Relaxed surfaces of Cs3InF6 (Fm-3m)

Miller indices refer to the conventional cell with roughly a = 9.7 Å. A slab's termination, or an adsorbate's site, needn't be the most stable one. Unless it was free, the lattice is the bulk crystal's, which may come from another functional.

A (111) slab (18 Cs, 36 F and 6 In atoms), relaxed in r2SCAN+rVV10 with the first 22 atoms held:
60
Lattice="6.8212 0 0 0 11.8147 0 0 0 33.0885" pbc="T T F"
Cs 0 3.938 13.76
Cs 3.411 9.846 13.76
Cs 3.411 1.969 15.152
Cs 0 7.876 15.152
F 0 1.69 15.349
F 1.947 5.062 15.349
F 4.875 5.062 15.349
F 3.411 7.598 15.349
F 1.464 10.97 15.349
F 5.357 10.97 15.349
In 0 0 16.544
In 3.411 5.907 16.544
F 1.464 0.845 17.74
F 5.357 0.845 17.74
F 3.411 4.217 17.74
F 1.947 6.753 17.74
F 4.875 6.753 17.74
F 0 10.124 17.74
Cs 0 3.938 17.937
Cs 3.411 9.846 17.937
Cs 3.411 1.969 19.329
Cs 0 7.876 19.329
Cs 0 0.115 8.403
F 1.836 1.665 9.656
F 4.985 1.665 9.656
F 0 9.497 9.673
Cs 3.411 9.138 9.819
Cs 0 4.162 10.001
F 1.521 6.863 9.974
F 5.3 6.863 9.974
F 3.411 3.906 10.722
In 3.411 1.872 11.03
In 0 7.848 10.963
F 3.411 11.621 11.329
F 1.453 8.788 12.119
F 5.368 8.788 12.119
Cs 3.411 6.101 12.443
F 0 6.324 12.392
F 1.958 2.088 12.537
F 4.863 2.088 12.537
Cs 0 11.688 12.57
Cs 0 0.127 20.519
Cs 3.411 5.714 20.645
F 1.958 9.727 20.551
F 4.863 9.727 20.551
F 0 5.49 20.697
F 1.453 3.026 20.969
F 5.368 3.026 20.969
F 3.411 0.193 21.759
In 0 3.967 22.126
In 3.411 9.942 22.058
F 3.411 7.908 22.367
F 1.521 4.952 23.114
F 5.3 4.952 23.114
Cs 0 7.653 23.088
Cs 3.411 2.676 23.269
F 0 2.317 23.416
F 1.836 10.15 23.433
F 4.985 10.15 23.433
Cs 0 11.7 24.685

A (110) slab (9 Cs, 18 F and 3 In atoms), relaxed in r2SCAN+rVV10 with the first 10 atoms held:
30
Lattice="6.8212 0 0 0 9.6467 0 0 0 26.129" pbc="T T F"
F 1.464 4.823 11.601
F 5.357 4.823 11.601
Cs 0 0 13.065
Cs 3.411 2.412 13.065
F 0 2.753 13.065
In 0 4.823 13.065
F 0 6.894 13.065
Cs 3.411 7.235 13.065
F 1.464 4.823 14.528
F 5.357 4.823 14.528
F 1.744 0 8.505
F 5.077 0 8.505
Cs 3.411 4.823 9.54
In 3.411 0 9.7
Cs 0 2 9.875
F 3.411 2.094 9.888
Cs 0 7.646 9.875
F 3.411 7.553 9.888
F 1.995 0 11.248
F 4.826 0 11.248
F 1.995 0 14.881
F 4.826 0 14.881
F 3.411 2.094 16.241
F 3.411 7.553 16.241
Cs 0 2 16.254
Cs 0 7.646 16.254
In 3.411 0 16.429
Cs 3.411 4.823 16.589
F 1.744 0 17.624
F 5.077 0 17.624

A (210) slab (15 Cs, 30 F and 5 In atoms), relaxed in r2SCAN+rVV10 with the first 16 atoms held:
50
Lattice="9.6467 0 0 -4.8233 10.7853 0 0 0 27.1653" pbc="T T F"
F 4.823 9.554 11.731
F 0 6.166 12.351
Cs 2.412 1.079 12.504
Cs 7.235 1.079 12.504
F 4.823 6.777 12.657
F 0 3.388 13.277
F -2.753 8.628 13.583
Cs 0 8.628 13.583
F 2.753 8.628 13.583
In 4.823 8.628 13.583
F 4.823 3.083 13.888
F 4.823 10.48 14.508
Cs -2.412 5.393 14.661
Cs 2.412 5.393 14.661
F 4.823 0.305 14.814
F 4.823 7.702 15.434
Cs 7.248 4.058 8.453
F 5.44 1.747 9.05
F -0.084 8.676 9.11
Cs -4.706 10.773 9.184
F 5.353 5.994 9.254
F 2.96 0.145 9.464
F -0.11 5.295 9.623
In 0.159 10.621 9.555
F 2.179 10.243 9.696
F -0.278 2.423 10.507
Cs 2.456 7.218 10.463
Cs -2.38 7.418 10.707
Cs 4.726 4.048 11.177
In -0.049 4.291 11.427
F 2.021 4.277 11.538
F 7.505 4.381 11.525
F 0.003 10.709 11.59
F 6.965 2.091 15.64
F 2.803 2.194 15.628
F -0.003 6.547 15.575
In 4.872 2.18 15.738
Cs 0.097 2.423 15.988
Cs 2.38 9.839 16.459
F 5.101 4.048 16.659
Cs -2.456 10.039 16.702
F 4.934 1.176 17.542
F -2.179 7.013 17.469
In -0.159 6.636 17.61
F 1.863 6.326 17.701
F 9.117 0.477 17.911
Cs 4.706 6.483 17.982
F -0.616 4.724 18.116
F 0.084 8.581 18.055
Cs 7.222 2.413 18.713

A (100) slab (9 Cs, 18 F and 3 In atoms), relaxed in r2SCAN+rVV10 with the first 14 atoms held:
30
Lattice="6.8212 0 0 0 6.8212 0 0 0 30.85" pbc="T T F"
F 3.411 3.411 12.672
Cs 3.411 0 13.013
Cs 0 3.411 13.013
F 0 0 13.355
In 0 0 15.425
F 1.464 1.464 15.425
F 5.357 1.464 15.425
Cs 3.411 3.411 15.425
F 1.464 5.357 15.425
F 5.357 5.357 15.425
F 0 0 17.495
Cs 3.411 0 17.837
Cs 0 3.411 17.837
F 3.411 3.411 18.178
F 3.411 3.411 8.571
Cs 3.411 0 8.831
Cs 0 0 10.542
In 3.411 3.411 10.613
F 2.014 1.855 10.723
F 4.807 1.855 10.723
F 2.014 4.967 10.723
F 4.807 4.967 10.723
F 2.014 1.855 20.127
F 4.807 1.855 20.127
F 2.014 4.967 20.127
F 4.807 4.967 20.127
In 3.411 3.411 20.237
Cs 0 0 20.308
Cs 3.411 0 22.019
F 3.411 3.411 22.279

A (110) slab (15 Cs, 30 F and 5 In atoms), relaxed in r2SCAN+rVV10 with the first 14 atoms held:
50
Lattice="6.8212 0 0 0 9.6467 0 0 0 32.9502" pbc="T T F"
F 1.464 4.823 14.528
F 5.357 4.823 14.528
F 1.947 0 15.011
F 4.875 0 15.011
In 3.411 0 16.475
F 3.411 2.07 16.475
Cs 0 2.412 16.475
Cs 3.411 4.823 16.475
Cs 0 7.235 16.475
F 3.411 7.576 16.475
F 1.947 0 17.939
F 4.875 0 17.939
F 1.464 4.823 18.422
F 5.357 4.823 18.422
F 1.748 0 8.61
F 5.073 0 8.61
Cs 3.411 4.823 9.482
In 3.411 0 9.806
Cs 0 2.007 9.972
F 3.411 2.097 9.989
F 3.411 7.55 9.989
Cs 0 7.64 9.972
F 2.007 0 11.369
F 4.815 0 11.369
F 1.472 4.823 11.53
F 5.349 4.823 11.53
F 0 2.76 13.032
In 0 4.823 13.029
F 0 6.887 13.032
Cs 3.411 2.385 13.078
Cs 3.411 7.262 13.078
Cs 0 0 13.206
Cs 0 0 19.744
Cs 3.411 2.385 19.872
F 0 2.76 19.919
In 0 4.823 19.922
F 0 6.887 19.919
Cs 3.411 7.262 19.872
F 1.472 4.823 21.42
F 5.349 4.823 21.42
F 2.007 0 21.582
F 4.815 0 21.582
Cs 0 2.007 22.978
F 3.411 2.097 22.961
F 3.411 7.55 22.961
Cs 0 7.64 22.978
In 3.411 0 23.145
Cs 3.411 4.823 23.468
F 1.748 0 24.34
F 5.073 0 24.34
